Relaxed surfaces of Sc2Hf3Si3 (P63/mcm)

Miller indices refer to the conventional cell with roughly a = 7.8 Å, c = 5.6 Å. A slab's termination, or an adsorbate's site, needn't be the most stable one. Unless it was free, the lattice is the bulk crystal's, which may come from another functional.

A (0001) slab (24 Hf, 16 Sc and 24 Si atoms), relaxed in r2SCAN:
64
Lattice="7.8464 0 0 0 13.5904 0 0 0 26.0792" pbc="T T F"
Sc 0.07 9.146 7.403
Sc 3.993 11.24 7.403
Si 5.504 9.466 8.747
Si 1.581 10.919 8.747
Si 0.863 6.87 8.799
Si 4.786 13.516 8.799
Si 1.494 2.617 8.883
Si 5.417 4.178 8.883
Hf 6.881 1.653 9.06
Hf 2.958 5.142 9.06
Hf 5.818 6.806 9.123
Hf 2.972 8.523 9.05
Hf 6.895 11.863 9.05
Hf 1.895 13.579 9.123
Sc 3.917 2.228 10.038
Sc 7.84 4.567 10.038
Sc 7.845 9.081 10.25
Sc 3.921 11.304 10.25
Si 6.306 2.666 11.604
Si 2.383 4.129 11.604
Hf 5.882 0.007 11.671
Hf 0.962 1.683 11.683
Hf 4.885 5.113 11.683
Hf 1.959 6.788 11.671
Si 6.982 6.798 11.672
Hf 4.91 8.492 11.714
Si 2.4 9.432 11.684
Si 6.324 10.953 11.684
Hf 0.987 11.893 11.714
Si 3.059 13.588 11.672
Sc 3.925 2.27 12.988
Sc 0.002 4.525 12.988
Sc 7.844 9.066 13.091
Sc 3.921 11.32 13.091
Si 4.787 0.003 14.407
Hf 6.86 1.697 14.365
Si 1.523 2.637 14.395
Si 5.446 4.158 14.395
Hf 2.936 5.098 14.365
Si 0.864 6.793 14.407
Hf 5.887 6.802 14.408
Hf 2.962 8.478 14.396
Hf 6.885 11.908 14.396
Hf 1.964 13.584 14.408
Si 5.463 9.462 14.476
Si 1.54 10.924 14.476
Sc 3.925 2.286 15.829
Sc 0.002 4.509 15.829
Sc 0.006 9.023 16.042
Sc 3.93 11.362 16.042
Hf 5.951 0.011 16.956
Hf 0.951 1.727 17.029
Hf 4.874 5.068 17.029
Hf 2.028 6.784 16.956
Hf 4.889 8.448 17.019
Hf 0.965 11.938 17.019
Si 2.429 9.412 17.197
Si 6.352 10.973 17.197
Si 3.06 0.075 17.28
Si 6.266 2.671 17.332
Si 2.343 4.124 17.332
Si 6.983 6.72 17.28
Sc 3.853 2.351 18.676
Sc 7.776 4.445 18.676

A (0001) slab (12 Hf, 8 Sc and 12 Si atoms), relaxed in r2SCAN with the first 16 atoms held:
32
Lattice="7.8464 0 0 -3.9232 6.7952 0 0 0 24.6943" pbc="T T F"
Sc 3.923 2.265 10.27
Sc 0 4.53 10.27
Si 3.051 0 11.655
Hf 5.892 0 11.655
Hf 0.977 1.693 11.655
Si -1.525 2.642 11.655
Si 2.398 4.153 11.655
Hf -2.946 5.102 11.655
Sc 3.923 2.265 13.04
Sc 0 4.53 13.04
Hf 1.955 0 14.425
Si 4.795 0 14.425
Hf -0.977 1.693 14.425
Si 1.525 2.642 14.425
Si -2.398 4.153 14.425
Hf 2.946 5.102 14.425
Sc 3.923 2.265 7.406
Sc 0 4.53 7.406
Si 4.732 0 8.752
Si 1.557 2.698 8.752
Si -2.366 4.098 8.752
Hf 1.933 0 9.052
Hf -0.966 1.674 9.052
Hf 2.957 5.121 9.052
Sc 3.923 2.265 15.989
Sc 0 4.53 15.989
Hf 5.873 0 17.011
Hf 0.987 1.709 17.011
Hf -2.937 5.086 17.011
Si 3.005 0 17.2
Si -1.502 2.602 17.2
Si 2.421 4.193 17.2

A (10-12) slab (24 Hf, 16 Sc and 24 Si atoms), relaxed in r2SCAN:
64
Lattice="7.8464 0 0 0 14.676 0 0 0 24.6894" pbc="T T F"
Si 1.424 4.944 7.593
Si 2.499 12.282 7.593
Sc 7.842 7.167 7.901
Sc 3.928 14.505 7.901
Hf 6.953 4.013 8.206
Hf 4.817 11.351 8.206
Si 4.747 2.536 8.467
Si 7.023 9.874 8.467
Sc 3.924 5.187 8.649
Sc 7.845 12.525 8.649
Hf 1.921 2.664 8.729
Hf 2.002 10.002 8.729
Hf 6.858 1.083 9.337
Hf 4.911 8.421 9.337
Si 1.528 0.098 9.414
Si 2.395 7.436 9.414
Si 6.289 6.082 9.93
Si 5.48 13.42 9.93
Hf 0.956 5.225 10.468
Hf 2.967 12.563 10.468
Sc 3.898 0.993 10.598
Sc 0.025 8.331 10.598
Si 3.065 3.658 11.053
Hf 5.869 3.676 11.103
Si 0.859 10.996 11.053
Hf 5.9 11.014 11.103
Sc 3.937 6.267 11.434
Sc 7.833 13.605 11.434
Hf 0.977 2.111 11.753
Hf 2.946 9.449 11.753
Si 6.307 1.219 12.096
Si 5.463 8.557 12.096
Si 1.54 7.145 12.593
Si 2.383 14.483 12.593
Hf 6.869 6.253 12.937
Hf 4.901 13.591 12.937
Sc 3.91 2.097 13.255
Sc 0.014 9.435 13.255
Hf 1.977 4.688 13.586
Si 4.782 4.706 13.637
Hf 1.946 12.026 13.586
Si 6.988 12.044 13.637
Sc 7.821 0.033 14.091
Sc 3.948 7.371 14.091
Hf 6.89 3.139 14.221
Hf 4.879 10.477 14.221
Si 1.557 2.282 14.76
Si 2.366 9.62 14.76
Si 5.452 0.928 15.275
Si 6.318 8.266 15.275
Hf 0.988 7.281 15.352
Hf 2.935 14.619 15.352
Sc 3.922 3.177 16.041
Hf 5.926 5.7 15.96
Sc 0.001 10.515 16.041
Hf 5.844 13.038 15.96
Si 3.1 5.828 16.222
Si 0.824 13.166 16.222
Hf 0.894 4.351 16.484
Hf 3.029 11.689 16.484
Sc 0.005 1.197 16.789
Sc 3.918 8.535 16.789
Si 6.422 3.42 17.096
Si 5.348 10.758 17.096

A (11-22) slab (30 Hf, 20 Sc and 30 Si atoms), relaxed in r2SCAN:
80
Lattice="9.6049 0 0 0 13.5904 0 0 0 25.3074" pbc="T T F"
Si 6.469 0 7.623
Hf 1.795 1.63 7.847
Hf 1.795 11.96 7.847
Sc 7.885 2.269 7.88
Si 5.877 4.156 7.941
Si 5.877 9.435 7.941
Sc 7.885 11.322 7.88
Sc 3.122 4.52 7.96
Sc 3.122 9.071 7.96
Si 0.461 4.087 8.339
Si 0.461 9.504 8.339
Hf 5.729 6.795 8.354
Hf 0.653 6.795 8.503
Si 9.439 0 8.658
Hf 4.794 1.695 8.746
Hf 4.794 11.895 8.746
Si 3.241 6.795 9.586
Hf 7.982 5.072 9.806
Hf 7.982 8.518 9.806
Si 2.753 2.67 10.167
Si 2.753 10.92 10.167
Sc 9.553 2.231 10.338
Sc 9.553 11.359 10.338
Hf 2.428 0 10.435
Hf 7.159 0 10.373
Sc 4.733 4.583 10.418
Sc 4.733 9.008 10.418
Si 6.81 2.658 10.587
Si 6.81 10.932 10.587
Hf 1.606 5.101 10.968
Hf 1.606 8.489 10.968
Si 6.335 6.795 11.077
Si 0.062 0 12.001
Hf 4.804 1.689 12.1
Hf 4.804 11.902 12.1
Si 9.143 4.14 12.368
Si 9.143 9.45 12.368
Hf 8.82 6.795 12.6
Sc 1.588 2.286 12.654
Sc 6.39 4.491 12.654
Hf 3.96 6.795 12.708
Sc 6.39 9.099 12.654
Sc 1.588 11.305 12.654
Si 3.637 4.14 12.94
Si 3.637 9.45 12.94
Hf 7.976 1.689 13.208
Hf 7.976 11.902 13.208
Si 3.113 0 13.306
Si 6.445 6.795 14.23
Hf 1.569 5.101 14.339
Hf 1.569 8.489 14.339
Si 5.969 2.658 14.72
Si 5.969 10.932 14.72
Hf 0.747 0 14.873
Hf 5.621 0 14.934
Sc 8.047 4.583 14.889
Sc 8.047 9.008 14.889
Sc 3.227 2.231 14.969
Sc 3.227 11.359 14.969
Si 0.422 2.67 15.14
Si 0.422 10.92 15.14
Hf 4.798 5.072 15.502
Hf 4.798 8.518 15.502
Si 9.539 6.795 15.721
Si 3.341 0 16.65
Hf 7.986 1.695 16.561
Hf 7.986 11.895 16.561
Hf 2.522 6.795 16.805
Si 2.714 4.087 16.969
Hf 7.051 6.795 16.953
Si 2.714 9.504 16.969
Sc 0.053 4.52 17.347
Sc 0.053 9.071 17.347
Sc 4.894 2.269 17.427
Si 6.903 4.156 17.367
Si 6.903 9.435 17.367
Sc 4.894 11.322 17.427
Hf 1.38 1.63 17.461
Hf 1.38 11.96 17.461
Si 6.311 0 17.685

A (10-11) slab (18 Hf, 12 Sc and 18 Si atoms), relaxed in r2SCAN with the first 18 atoms held:
48
Lattice="7.8464 0 0 3.9232 8.7671 0 0 0 27.2885" pbc="T T F"
Si 6.321 8.173 11.201
Hf 6.869 3.063 11.794
Hf 8.824 7.438 11.801
Si 1.525 2.327 12.393
Sc 3.923 8.756 12.513
Si 3.051 6.125 12.871
Hf 5.892 6.125 12.871
Sc 3.923 3.495 13.229
Si 5.449 1.156 13.348
Hf 2.946 0.421 13.948
Hf 8.824 4.813 13.94
Si 6.321 4.078 14.54
Sc 7.846 1.739 14.66
Si 4.795 7.876 15.018
Hf 9.801 7.876 15.018
Sc 3.923 5.245 15.375
Si 2.398 2.907 15.495
Hf 6.869 6.563 16.087
Hf 10.87 8.562 7.779
Hf 8.63 3.875 7.97
Sc 3.981 5.169 8.055
Si 5.387 7.55 8.158
Si 3.067 2.675 8.595
Hf 5.893 2.649 8.733
Sc 7.829 8.701 8.681
Si 9.424 6.431 8.926
Hf 0.973 1.314 9.685
Hf 6.859 5.71 9.71
Si 6.298 0.559 10.302
Sc 3.912 6.97 10.374
Si 4.762 4.351 10.684
Hf 9.792 4.407 10.753
Sc 3.924 1.692 11.074
Hf 4.905 2.129 16.068
Sc 7.863 3.573 16.791
Si 9.396 5.919 16.878
Si 7.023 0.843 17.13
Hf 1.97 0.925 17.221
Si 5.443 4.594 17.594
Sc 4.052 7.004 17.575
Hf 2.884 3.898 18.193
Hf 8.832 8.357 18.169
Si 6.344 7.666 18.812
Hf 5.856 2.425 19.03
Sc 7.675 5.357 19.18
Si 8.532 2.652 19.273
Si 10.146 6.347 19.441
Sc 7.786 0.079 19.774
